Relaxed crystal structures

AlWO4 (C2/m), relaxed in PBE:
{"group": "C2/m", "cell": {"a": 9.202, "b": 5.765, "c": 4.604, "beta": 92.39}, "sites": [["Al", "4i", 0.2396, 0, 0.5109], ["W", "4g", 0, 0.2717, 0], ["O", "4i", 0.0974, 0, 0.8006], ["O", "4i", 0.3858, 0, 0.2216], ["O", "8j", 0.1503, 0.2539, 0.3018]]}

MgWO4 (Imm2), relaxed in PBE:
{"group": "Imm2", "cell": {"a": 18.949, "b": 6.102, "c": 9.528}, "sites": [["W", "2b", 0, 0.5, 0], ["W", "4c", 0.1812, 0, 0.1972], ["Mg", "2a", 0, 0, 0.2231], ["Mg", "4c", 0.3222, 0, 0.4694], ["O", "4d", 0, 0.264, 0.1093], ["O", "4c", 0.0985, 0, 0.2884], ["O", "4c", 0.2514, 0, 0.3222], ["O", "4c", 0.4206, 0, 0.3975], ["O", "8e", 0.1866, 0.2385, 0.0892]]}

MnWO4 (P63mc), relaxed in PBE:
{"group": "P6_3mc", "cell": {"a": 6.171, "c": 10.075}, "sites": [["Mn", "2b", "1/3", "2/3", 0], ["W", "2b", "1/3", "2/3", 0.3751], ["O", "2b", "1/3", "2/3", 0.1974], ["O", "6c", 0.5088, 0.4912, 0.9342]]}

MgWO4 (C2), relaxed in PBE:
{"group": "C2", "cell": {"a": 16.39, "b": 10.234, "c": 5.852, "beta": 89.87}, "sites": [["W", "2b", 0, 0, 0.5], ["Mg", "2a", 0, 0.2123, 0], ["W", "4c", 0.7958, 0.2683, 0.1689], ["Mg", "4c", 0.7995, 0.9153, 0.3284], ["O", "4c", 0.0266, 0.1015, 0.2632], ["O", "4c", 0.9141, 0.9014, 0.4247], ["O", "4c", 0.8996, 0.3012, 0.0934], ["O", "4c", 0.7856, 0.0991, 0.2375], ["O", "4c", 0.768, 0.3646, 0.4109], ["O", "4c", 0.7314, 0.308, 0.9333]]}
